Relaxed point defects in Tb6NiBr10 (P-1)

Each is one defect in a periodic cell, named by the atoms that it adds and removes. Nearby atoms may have rearranged, and its site needn't be the most stable one. Unless it was free, the lattice is the bulk crystal's, which may come from another functional.

Ni in place of one Tb atom (Br30Ni4Tb17, charge +3), loosely relaxed in r2SCAN+rVV10:
51
Lattice="-3.5967 5.3578 8.2755 -6.0672 3.3178 -8.2791 -11.9218 -8.6081 0.0578" pbc="T T T"
Ni -6.065 3.32 -8.271
Tb -15.798 -4.649 -6.522
Tb -7.11 2.039 -5.993
Br -13.211 -4.208 -5.176
Br -12.064 2.604 -4.398
Br -4.9 2.585 -4.381
Br -8.429 0.828 -3.792
Br -11.807 -1.069 -2.944
Br -19.103 -1.024 -2.908
Br -15.518 -3.052 -2.284
Br -8.386 -3.065 -2.265
Tb -13.314 1.253 -2.044
Ni -6.944 0.713 -1.841
Tb -9.272 -0.557 -1.503
Br -7.372 4.069 -1.538
Br -11.963 -4.857 -1.44
Tb -16.491 -0.603 -1.428
Tb -6.122 -2.242 -0.899
Tb -13.33 -2.23 -0.755
Br -3.531 1.835 -0.694
Br -10.721 1.926 -0.747
Tb -8.704 6.527 -0.736
Br -17.961 1.917 -0.627
Ni -14.358 0.048 0.039
Ni -7.173 -0.093 0.177
Tb -8.104 2.393 0.532
Br -3.64 -1.858 0.7
Tb -12.925 -6.484 0.757
Br -18.036 -1.772 0.833
Br -10.743 -1.811 0.77
Tb -15.386 2.32 0.868
Br -7.078 -3.744 1.436
Tb -5.087 0.603 1.445
Br -14.232 -3.799 1.499
Tb -12.234 0.692 1.53
Br -9.605 4.899 1.468
Tb -15.376 -1.201 2.113
Br -6.002 3.095 2.2
Br -10.79 -5.509 2.336
Tb -8.249 -1.242 2.257
Br -13.17 3.174 2.346
Br -9.597 1.248 2.845
Br -2.533 1.084 2.94
Br -13.102 -0.741 3.854
Br -16.632 -2.491 4.448
Br -9.542 -2.503 4.52
Br -8.368 4.359 5.262
Br -4.795 2.337 5.966
Tb -14.38 -1.977 6.162
Tb -5.861 4.774 6.636
Br -8.43 0.52 6.832

Ni in place of one Tb atom (Br30Ni4Tb17, charge -1, atomic moments summing to 1.7 μB), loosely relaxed in r2SCAN+rVV10:
51
Lattice="-3.5967 5.3578 8.2755 -6.0672 3.3178 -8.2791 -11.9218 -8.6081 0.0578" pbc="T T T"
Br -13.176 -0.417 -6.762
Tb -15.923 -4.692 -6.7
Tb -7.044 2.141 -6.158
Br -13.291 -4.125 -5.244
Br -4.832 2.555 -4.453
Br -12.067 2.592 -4.407
Br -8.194 0.731 -3.852
Br -11.836 -1.071 -2.961
Br -19.031 -1.055 -2.939
Br -15.553 -3.061 -2.258
Br -8.444 -3.165 -2.14
Ni -6.603 0.253 -1.952
Tb -13.348 1.23 -2.034
Br -12.014 -4.792 -1.458
Tb -9.188 -0.522 -1.545
Br -7.36 3.875 -1.526
Tb -16.464 -0.558 -1.417
Tb -6.132 -2.19 -0.845
Br -10.755 1.912 -0.761
Tb -8.659 6.384 -0.813
Tb -13.348 -2.216 -0.736
Br -17.963 1.932 -0.683
Br -3.57 1.902 -0.698
Ni -14.377 0.075 0.043
Ni -11.921 -8.595 0.064
Ni -7.238 0.004 0.179
Br -10.777 -1.804 0.75
Tb -8.169 2.337 0.671
Tb -12.985 -6.337 0.833
Br -17.978 -1.803 0.794
Br -3.62 -1.844 0.754
Tb -15.408 2.363 0.816
Tb -5.104 0.638 1.416
Tb -12.286 0.665 1.502
Br -9.624 4.845 1.462
Br -14.259 -3.708 1.578
Tb -15.418 -1.103 2.114
Tb -8.26 -1.148 2.154
Br -5.996 3.154 2.248
Br -10.73 -5.436 2.312
Br -13.185 3.184 2.33
Br -2.565 1.113 3.001
Br -9.703 1.237 2.976
Br -13.177 -0.706 3.892
Br -16.681 -2.447 4.458
Br -9.567 -2.429 4.514
Br -8.249 4.283 5.264
Br -4.843 2.285 5.964
Tb -14.477 -2.069 6.285
Br -8.364 0.552 6.812
Tb -5.71 4.825 6.798

Ni in place of one Tb atom (Br30Ni4Tb17, charge -3), relaxed in r2SCAN+rVV10:
51
Lattice="-3.5967 5.3578 8.2755 -6.0672 3.3178 -8.2791 -11.9218 -8.6081 0.0578" pbc="T T T"
Br -9.625 1.233 -7.356
Br -13.176 -0.474 -6.775
Tb -15.991 -4.708 -6.727
Tb -7.12 2.147 -6.093
Br -13.339 -4.121 -5.266
Br -12.059 2.547 -4.401
Br -4.852 2.555 -4.449
Br -8.468 0.869 -3.867
Br -19.106 -1.061 -2.91
Br -11.836 -1.124 -2.914
Br -8.27 -3.056 -2.367
Br -15.572 -3.064 -2.261
Tb -13.333 1.207 -2.069
Tb -9.105 -0.486 -1.547
Br -7.389 3.929 -1.533
Br -11.961 -4.779 -1.429
Tb -16.477 -0.549 -1.435
Ni -5.329 0.313 -1.273
Tb -6.031 -2.175 -0.826
Br -3.538 2.123 -0.792
Tb -8.778 6.371 -0.778
Tb -13.359 -2.229 -0.719
Br -10.783 1.905 -0.724
Ni -0.095 0.008 0.035
Ni -14.395 0.05 0.028
Ni -7.235 -0.029 0.097
Br -10.764 -1.803 0.7
Tb -8.086 2.299 0.669
Tb -13.036 -6.332 0.843
Br -18.02 -1.786 0.776
Tb -15.428 2.346 0.773
Tb -5.014 0.574 1.348
Tb -12.295 0.638 1.485
Br -9.621 4.854 1.524
Br -14.273 -3.693 1.617
Tb -15.46 -1.094 2.1
Tb -8.204 -1.146 2.077
Br -5.863 3.183 2.145
Br -10.757 -5.438 2.322
Br -13.236 3.126 2.346
Br -9.698 1.207 2.933
Br -2.554 1.192 3.056
Br -13.242 -0.702 3.909
Br -16.766 -2.456 4.483
Br -9.569 -2.453 4.485
Br -8.21 4.227 5.125
Br -4.942 2.323 5.991
Tb -14.588 -2.105 6.294
Br -8.406 0.501 6.771
Tb -5.949 4.842 6.904
Br -11.956 -1.394 7.568

Ni in place of one Tb atom (Br30Ni4Tb17, charge +2, atomic moments summing to 1 μB), loosely relaxed in r2SCAN+rVV10:
51
Lattice="-3.5967 5.3578 8.2755 -6.0672 3.3178 -8.2791 -11.9218 -8.6081 0.0578" pbc="T T T"
Br -13.166 -0.412 -6.77
Tb -15.813 -4.615 -6.54
Tb -7.149 2.132 -6.023
Br -13.235 -4.162 -5.208
Br -12.047 2.612 -4.47
Br -4.924 2.612 -4.41
Br -8.217 0.743 -3.779
Br -19.103 -1.063 -2.892
Br -11.76 -1.074 -2.95
Br -15.549 -3.056 -2.279
Br -8.465 -3.165 -2.193
Tb -13.305 1.223 -2.045
Ni -6.539 0.222 -1.942
Br -11.97 -4.864 -1.464
Tb -9.193 -0.554 -1.47
Tb -16.458 -0.565 -1.417
Br -7.424 3.998 -1.445
Tb -6.172 -2.329 -0.891
Tb -13.326 -2.244 -0.783
Br -3.547 1.878 -0.779
Br -10.694 1.903 -0.746
Tb -8.697 6.486 -0.717
Br -17.975 1.937 -0.621
Ni -0.023 0.024 0.013
Ni -14.354 0.051 0.021
Ni -7.231 0.034 0.144
Br -3.669 -1.819 0.702
Tb -8.185 2.445 0.739
Tb -12.97 -6.408 0.761
Br -10.738 -1.817 0.756
Br -18.05 -1.742 0.842
Tb -15.36 2.357 0.832
Tb -5.153 0.667 1.344
Br -14.247 -3.79 1.494
Tb -12.267 0.666 1.494
Br -9.702 4.94 1.493
Tb -15.375 -1.156 2.071
Tb -8.277 -1.164 2.217
Br -5.967 3.175 2.235
Br -10.805 -5.466 2.326
Br -13.153 3.182 2.331
Br -2.581 1.144 2.937
Br -9.688 1.246 2.979
Br -13.13 -0.772 3.87
Br -16.619 -2.485 4.475
Br -9.547 -2.451 4.513
Br -8.337 4.228 5.186
Br -4.808 2.334 5.986
Tb -14.379 -2.014 6.203
Tb -5.869 4.786 6.657
Br -8.335 0.542 6.8

Ni in place of one Tb atom (Br30Ni4Tb17, charge -2, atomic moments summing to 0.9 μB), loosely relaxed in r2SCAN+rVV10:
51
Lattice="-3.5967 5.3578 8.2755 -6.0672 3.3178 -8.2791 -11.9218 -8.6081 0.0578" pbc="T T T"
Br -9.623 1.3 -7.412
Br -13.209 -0.459 -6.786
Tb -15.96 -4.718 -6.715
Tb -7.078 2.126 -6.104
Br -13.324 -4.13 -5.252
Br -4.837 2.538 -4.442
Br -12.093 2.553 -4.408
Br -8.498 0.879 -3.889
Br -19.082 -1.061 -2.924
Br -11.859 -1.107 -2.937
Br -15.569 -3.067 -2.266
Br -8.286 -3.043 -2.332
Tb -13.355 1.216 -2.057
Tb -9.164 -0.484 -1.596
Br -7.37 3.912 -1.557
Br -11.962 -4.782 -1.429
Tb -16.479 -0.557 -1.435
Ni -5.451 0.409 -1.247
Tb -6.067 -2.159 -0.782
Br -3.531 2.059 -0.767
Tb -8.732 6.363 -0.792
Tb -13.367 -2.232 -0.729
Br -18.003 1.923 -0.704
Br -10.793 1.912 -0.745
Ni -0.054 0 0.028
Ni -14.397 0.052 0.034
Ni -7.272 -0.025 0.081
Tb -8.11 2.285 0.616
Br -10.783 -1.799 0.693
Tb -12.996 -6.341 0.849
Br -18.001 -1.808 0.778
Tb -15.43 2.338 0.791
Tb -5.017 0.573 1.393
Tb -12.303 0.646 1.491
Br -9.611 4.834 1.496
Br -14.26 -3.704 1.607
Tb -15.454 -1.107 2.105
Tb -8.25 -1.146 2.084
Br -5.942 3.116 2.21
Br -10.729 -5.446 2.319
Br -13.23 3.145 2.34
Br -9.688 1.227 2.925
Br -2.546 1.162 3.028
Br -13.223 -0.7 3.903
Br -16.74 -2.457 4.482
Br -9.582 -2.432 4.491
Br -8.215 4.268 5.232
Br -4.904 2.303 5.979
Tb -14.544 -2.097 6.292
Br -8.404 0.526 6.798
Tb -5.845 4.828 6.873

Ni in place of one Br atom (Br29Ni4Tb18, charge +1), relaxed in r2SCAN+rVV10:
51
Lattice="-3.5967 5.3578 8.2755 -6.0672 3.3178 -8.2791 -11.9218 -8.6081 0.0578" pbc="T T T"
Ni -6.075 3.317 -8.23
Br -13.093 -0.502 -6.761
Tb -15.935 -4.701 -6.663
Tb -7.167 2.148 -6.163
Br -13.241 -4.242 -5.25
Br -12.128 2.61 -4.422
Br -4.972 2.519 -4.339
Br -8.47 0.784 -3.804
Br -11.984 -1.069 -3.141
Br -19.049 -1.101 -2.911
Br -8.524 -3.151 -2.264
Br -15.5 -3.065 -2.338
Br -10.855 5.551 -2.259
Tb -13.281 1.268 -2.124
Tb -6.316 1.116 -1.994
Br -12.011 -4.808 -1.458
Tb -16.454 -0.632 -1.48
Tb -9.576 -0.672 -1.378
Br -14.455 3.789 -1.439
Br -7.234 3.805 -1.389
Tb -6.286 -2.395 -0.813
Br -10.781 2.024 -0.756
Tb -13.256 -2.149 -0.738
Br -3.689 1.83 -0.721
Tb -8.643 6.4 -0.745
Br -17.892 1.851 -0.627
Ni -14.319 0.027 0.034
Ni -7.278 -0.003 0.019
Br -3.663 -1.873 0.746
Ni -10.791 -1.749 0.688
Br -17.954 -1.807 0.814
Tb -12.955 -6.313 0.851
Tb -15.263 2.219 0.87
Tb -8.292 2.384 0.861
Br -14.414 -3.769 1.42
Tb -12.027 0.484 1.508
Tb -5.137 0.583 1.535
Br -9.59 4.906 1.567
Tb -8.373 -1.157 1.972
Tb -15.359 -1.208 2.2
Br -10.703 -5.403 2.266
Br -13.056 3.057 2.32
Br -6.035 3.105 2.355
Br -2.574 1.177 3.001
Br -9.602 1.232 3.141
Br -13.116 -0.839 3.901
Br -16.678 -2.495 4.509
Br -9.498 -2.472 4.471
Br -8.338 4.222 5.372
Tb -14.447 -2.069 6.328
Tb -5.676 4.755 6.827

Ni in place of one Br atom (Br29Ni4Tb18, charge -1), relaxed in r2SCAN+rVV10:
51
Lattice="-3.5967 5.3578 8.2755 -6.0672 3.3178 -8.2791 -11.9218 -8.6081 0.0578" pbc="T T T"
Ni -6.062 3.303 -8.253
Tb -15.927 -4.687 -6.69
Br -13.186 -0.491 -6.725
Tb -7.159 2.151 -6.185
Br -13.274 -4.227 -5.237
Br -4.93 2.537 -4.384
Br -12.185 2.609 -4.391
Br -8.471 0.825 -3.838
Br -11.929 -1.062 -3.123
Br -19.011 -1.132 -2.881
Br -15.492 -3.088 -2.286
Br -8.503 -3.115 -2.279
Br -10.827 5.546 -2.27
Tb -13.323 1.234 -2.05
Tb -6.287 1.133 -2.038
Br -12.055 -4.875 -1.523
Tb -16.39 -0.608 -1.385
Br -7.249 3.82 -1.445
Tb -9.519 -0.646 -1.312
Tb -6.308 -2.308 -0.76
Br -10.786 2.039 -0.767
Tb -13.183 -2.194 -0.734
Br -3.65 1.821 -0.739
Tb -8.62 6.38 -0.728
Br -17.925 1.876 -0.629
Ni -7.289 0.005 0.029
Ni -14.322 0.031 0.05
Br -3.653 -1.874 0.739
Ni -10.793 -1.797 0.715
Tb -12.972 -6.339 0.81
Tb -8.279 2.311 0.823
Br -17.965 -1.813 0.852
Tb -15.275 2.297 0.9
Br -14.325 -3.793 1.478
Tb -12.087 0.459 1.456
Tb -5.22 0.554 1.49
Br -9.573 4.903 1.569
Tb -8.459 -1.178 2.033
Tb -15.32 -1.165 2.133
Br -10.727 -5.405 2.246
Br -13.03 3.097 2.315
Br -6.039 3.113 2.33
Br -2.591 1.163 2.961
Br -9.67 1.25 3.129
Br -13.12 -0.801 3.924
Br -16.634 -2.553 4.474
Br -9.547 -2.488 4.525
Br -8.307 4.209 5.355
Tb -14.42 -2.102 6.302
Tb -5.668 4.749 6.809
Br -8.404 0.521 6.854

Br in place of one Tb atom (Br31Ni3Tb17, charge +2), loosely relaxed in r2SCAN+rVV10:
51
Lattice="-3.5967 5.3578 8.2755 -6.0672 3.3178 -8.2791 -11.9218 -8.6081 0.0578" pbc="T T T"
Br -13.139 -0.48 -6.768
Tb -15.819 -4.563 -6.465
Tb -7.182 2.063 -5.851
Br -13.185 -4.162 -5.171
Br -4.872 2.573 -4.374
Br -9.04 0.701 -4.185
Br -11.782 -1.202 -2.912
Br -19.13 -0.96 -2.854
Br -8.312 -3.04 -2.403
Br -15.584 -3.083 -2.269
Br -10.792 5.674 -2.25
Tb -13.308 1.116 -2.072
Br -6.814 1.287 -1.683
Tb -9.131 -0.493 -1.636
Br -14.413 3.714 -1.51
Br -11.992 -4.862 -1.397
Tb -16.477 -0.58 -1.416
Br -7.324 4.406 -1.409
Tb -6.063 -2.486 -0.886
Tb -13.373 -2.307 -0.758
Br -10.695 1.903 -0.826
Br -3.53 1.813 -0.682
Br -17.975 1.946 -0.609
Tb -8.72 6.638 -0.615
Ni -14.351 0 0.02
Ni -7.159 -0.157 0.102
Ni -11.958 -8.543 0.154
Tb -8.142 2.533 0.542
Br -10.657 -1.818 0.598
Br -3.613 -1.888 0.669
Tb -12.975 -6.46 0.841
Tb -15.349 2.304 0.832
Br -18.043 -1.66 0.903
Tb -5.157 0.518 1.398
Br -14.271 -3.816 1.538
Tb -12.22 0.608 1.451
Br -9.653 4.943 1.558
Tb -15.359 -1.165 2.101
Tb -8.288 -1.177 2.136
Br -5.954 3.097 2.127
Br -13.109 3.103 2.249
Br -10.839 -5.439 2.398
Br -9.639 1.268 2.823
Br -2.626 1.101 2.993
Br -6.122 -0.634 3.846
Br -13.099 -0.729 3.861
Br -16.63 -2.472 4.472
Br -9.534 -2.533 4.477
Br -8.228 4.01 5.277
Tb -14.406 -1.949 6.209
Tb -5.858 4.77 6.67

Br in place of one Tb atom (Br31Ni3Tb17, charge -2), loosely relaxed in r2SCAN+rVV10:
51
Lattice="-3.5967 5.3578 8.2755 -6.0672 3.3178 -8.2791 -11.9218 -8.6081 0.0578" pbc="T T T"
Ni -6.052 3.304 -8.207
Tb -15.939 -4.679 -6.649
Tb -7.121 2.169 -6.051
Br -13.289 -4.141 -5.202
Br -4.865 2.607 -4.401
Br -9.163 1.099 -4.164
Br -11.883 -1.07 -2.96
Br -19.024 -1.112 -2.862
Br -8.448 -3.011 -2.322
Br -15.572 -3.09 -2.201
Br -6.553 0.387 -2.163
Br -10.689 5.496 -2.217
Tb -13.359 1.245 -2.021
Tb -9.193 -0.343 -1.692
Br -12.003 -4.82 -1.484
Tb -16.451 -0.552 -1.4
Br -7.317 3.855 -1.393
Tb -6.109 -2.133 -0.983
Tb -13.334 -2.22 -0.733
Br -3.561 1.772 -0.708
Br -17.969 1.925 -0.654
Br -10.804 1.979 -0.702
Tb -8.588 6.36 -0.639
Ni -14.371 0.057 0.058
Ni -7.227 0.063 0.167
Br -10.741 -1.764 0.608
Br -3.61 -1.864 0.678
Tb -12.985 -6.354 0.804
Tb -8.168 2.388 0.83
Br -17.943 -1.777 0.866
Tb -15.408 2.336 0.851
Br -7.084 -3.705 1.379
Tb -12.275 0.637 1.501
Tb -5.069 0.608 1.514
Br -14.232 -3.717 1.575
Br -9.609 4.896 1.687
Tb -8.26 -1.155 1.991
Tb -15.388 -1.115 2.139
Br -5.817 3.224 2.153
Br -10.733 -5.401 2.282
Br -13.172 3.166 2.317
Br -9.739 1.163 2.987
Br -2.49 1.255 3.036
Br -13.142 -0.755 3.912
Br -6.247 -0.49 3.914
Br -16.64 -2.493 4.489
Br -9.521 -2.526 4.481
Br -7.767 3.608 5.208
Tb -14.456 -2.123 6.33
Br -8.529 0.483 6.829
Tb -5.641 4.709 6.811

Br in place of one Tb atom (Br31Ni3Tb17, charge -1, atomic moments summing to 0.7 μB), loosely relaxed in r2SCAN+rVV10:
51
Lattice="-3.5967 5.3578 8.2755 -6.0672 3.3178 -8.2791 -11.9218 -8.6081 0.0578" pbc="T T T"
Ni -6.044 3.3 -8.207
Tb -15.932 -4.676 -6.636
Tb -7.093 2.164 -6.053
Br -13.289 -4.145 -5.196
Br -4.86 2.593 -4.394
Br -9.189 1.115 -4.173
Br -11.891 -1.068 -2.963
Br -19.021 -1.112 -2.869
Br -8.426 -2.958 -2.264
Br -15.574 -3.081 -2.224
Br -6.573 0.367 -2.179
Br -10.694 5.487 -2.217
Tb -13.373 1.241 -2.014
Tb -9.238 -0.302 -1.748
Br -12.008 -4.816 -1.484
Tb -16.463 -0.556 -1.41
Br -7.327 3.83 -1.385
Tb -6.037 -2.139 -0.976
Tb -13.358 -2.232 -0.736
Br -3.574 1.755 -0.682
Br -10.804 1.986 -0.699
Tb -8.582 6.36 -0.656
Br -17.968 1.927 -0.649
Ni -14.382 0.057 0.058
Ni -7.199 0.089 0.144
Br -10.73 -1.744 0.586
Br -3.598 -1.861 0.683
Tb -12.973 -6.351 0.806
Tb -8.203 2.405 0.822
Br -17.941 -1.785 0.864
Tb -15.414 2.33 0.87
Br -7.057 -3.662 1.381
Tb -12.298 0.634 1.512
Br -14.229 -3.723 1.574
Tb -5.014 0.602 1.555
Br -9.61 4.869 1.674
Tb -8.272 -1.154 1.994
Tb -15.388 -1.124 2.147
Br -5.861 3.171 2.171
Br -10.728 -5.398 2.281
Br -13.167 3.167 2.325
Br -9.729 1.158 2.977
Br -2.494 1.236 3.038
Br -13.136 -0.749 3.92
Br -6.272 -0.482 3.905
Br -16.64 -2.505 4.477
Br -9.516 -2.512 4.465
Br -7.767 3.598 5.212
Tb -14.456 -2.12 6.323
Br -8.538 0.482 6.837
Tb -5.618 4.711 6.802

Br in place of one Ni atom (Br31Ni2Tb18, charge +1), relaxed in r2SCAN+rVV10:
51
Lattice="-3.5967 5.3578 8.2755 -6.0672 3.3178 -8.2791 -11.9218 -8.6081 0.0578" pbc="T T T"
Br -13.171 -0.458 -6.751
Tb -15.816 -4.712 -6.725
Tb -7.15 2.103 -6.138
Br -16.813 -2.244 -5.928
Br -13.357 -4.182 -5.222
Br -4.898 2.568 -4.466
Br -12.056 2.558 -4.401
Br -8.367 0.806 -3.851
Br -11.854 -1.111 -2.951
Br -19.112 -1.09 -2.936
Br -8.372 -3.1 -2.285
Br -15.599 -3.114 -2.234
Tb -13.356 1.211 -2.037
Tb -6.137 1.198 -2.039
Tb -16.467 -0.572 -1.456
Tb -9.266 -0.577 -1.457
Br -7.304 3.83 -1.519
Br -11.936 -4.842 -1.428
Tb -13.366 -2.252 -0.753
Tb -6.165 -2.262 -0.77
Tb -8.595 6.315 -0.785
Br -18.025 1.924 -0.693
Br -10.785 1.905 -0.718
Br -3.554 1.916 -0.736
Ni -14.402 0.027 0.034
Ni -7.18 0.032 0.019
Br -9.662 8.671 -0.004
Br -3.557 -1.864 0.746
Tb -12.987 -6.255 0.839
Br -18.025 -1.857 0.787
Br -10.799 -1.843 0.772
Tb -15.418 2.32 0.823
Tb -8.214 2.312 0.805
Tb -12.318 0.638 1.511
Tb -5.113 0.633 1.507
Br -9.644 4.9 1.483
Br -14.278 -3.768 1.572
Tb -15.444 -1.138 2.093
Tb -8.228 -1.149 2.09
Br -13.212 3.161 2.338
Br -5.982 3.175 2.287
Br -2.469 1.15 2.989
Br -9.729 1.173 3.004
Br -13.215 -0.744 3.906
Br -16.683 -2.511 4.519
Br -9.527 -2.497 4.453
Br -8.225 4.24 5.276
Br -4.768 2.301 5.982
Tb -14.432 -2.045 6.192
Br -8.414 0.517 6.804
Tb -5.767 4.769 6.778

One Br vacancy (Br59Ni6Tb36, charge -1), relaxed in r2SCAN+rVV10:
101
Lattice="10.792 -5.3803 -8.2935 5.8546 11.9259 -8.3369 13.2625 -3.3404 8.261" pbc="T T T"
Tb 15.579 5.351 -14.554
Br 14.083 7.687 -13.653
Br 17.81 5.742 -12.765
Br 21.497 4.03 -12.207
Br 14.26 4.07 -12.195
Br 18 2.091 -11.325
Br 11.863 8.808 -10.673
Br 14.191 0.127 -10.609
Tb 16.475 4.399 -10.396
Tb 23.737 4.393 -10.424
Tb 20.587 2.629 -9.841
Br 15.435 7.065 -9.843
Tb 13.244 2.65 -9.743
Tb 16.425 0.961 -9.14
Br 19.068 5.092 -9.082
Br 11.923 5.313 -9.144
Ni 22.676 3.218 -8.365
Ni 15.422 3.24 -8.343
Ni 8.393 3.269 -8.303
Br 26.271 1.336 -7.622
Br 19.039 1.351 -7.62
Tb 14.439 5.54 -7.558
Tb 21.637 5.494 -7.584
Br 9.44 10.039 -7.611
Tb 9.76 -3.108 -7.513
Tb 16.952 -3.097 -7.533
Tb 7.382 5.538 -7.515
Br 22.76 -0.581 -6.855
Tb 10.567 3.792 -6.884
Tb 17.487 3.803 -6.856
Tb 24.756 3.825 -6.889
Tb 12.849 -4.801 -6.801
Br 15.53 -0.552 -6.829
Br 8.486 -0.517 -6.783
Br 5.933 8.108 -6.82
Br 13.136 8.144 -6.83
Tb 14.2 2.043 -6.378
Tb 21.615 2.043 -6.298
Tb 7.352 2.101 -6.24
Br 9.625 6.397 -6.079
Br 16.68 6.37 -6.054
Br 11.981 -2.259 -6.003
Br 19.168 -2.252 -6.018
Br 20.12 4.356 -5.378
Br 15.435 -4.238 -5.318
Br 5.823 4.409 -5.32
Br 13.011 4.468 -5.26
Br 16.549 2.465 -4.507
Br 23.864 2.455 -4.529
Br 9.572 2.486 -4.45
Br 13.172 0.733 -3.858
Br 20.392 0.723 -3.901
Br 6.024 0.768 -3.879
Br 24.071 -1.21 -3.174
Br 14.443 7.459 -3.054
Br 9.737 -1.159 -3.003
Br 16.963 -1.203 -3.005
Br 17.909 5.433 -2.359
Br 13.209 -3.189 -2.297
Br 20.57 -3.207 -2.318
Br 10.684 5.47 -2.343
Tb 15.454 1.119 -2.105
Tb 22.664 1.105 -2.128
Tb 8.248 1.172 -2.086
Br 21.511 3.732 -1.574
Tb 17.026 7.969 -1.551
Br 16.781 -4.903 -1.522
Br 24.014 -4.946 -1.533
Tb 12.324 -0.651 -1.499
Tb 19.607 -0.722 -1.517
Tb 5.116 -0.598 -1.504
Br 7.088 3.787 -1.539
Br 14.313 3.751 -1.536
Tb 12.911 6.316 -0.852
Br 20.455 -6.838 -0.77
Tb 8.218 -2.292 -0.8
Tb 15.44 -2.328 -0.803
Br 10.812 1.844 -0.759
Br 18.042 1.776 -0.779
Tb 20.129 6.278 -0.848
Tb 22.844 -2.301 -0.748
Br 3.592 1.866 -0.741
Ni 19.106 8.568 -0.076
Ni 14.405 -0.052 -0.021
Ni 7.189 -0.005 -0.017
Br 10.774 -1.902 0.731
Br 18.019 -1.943 0.705
Tb 13.386 2.234 0.755
Tb 16.499 0.542 1.444
Br 14.457 -3.853 1.479
Tb 9.265 0.594 1.464
Tb 13.352 -1.22 2.041
Tb 6.134 -1.174 2.051
Br 18.016 -5.567 2.248
Br 15.615 3.08 2.242
Br 11.857 1.098 2.959
Br 15.596 -0.856 3.819
Br 8.371 -0.791 3.844
Br 12.063 -2.567 4.409
Br 15.794 -4.512 5.271
Tb 14.307 -2.19 6.192
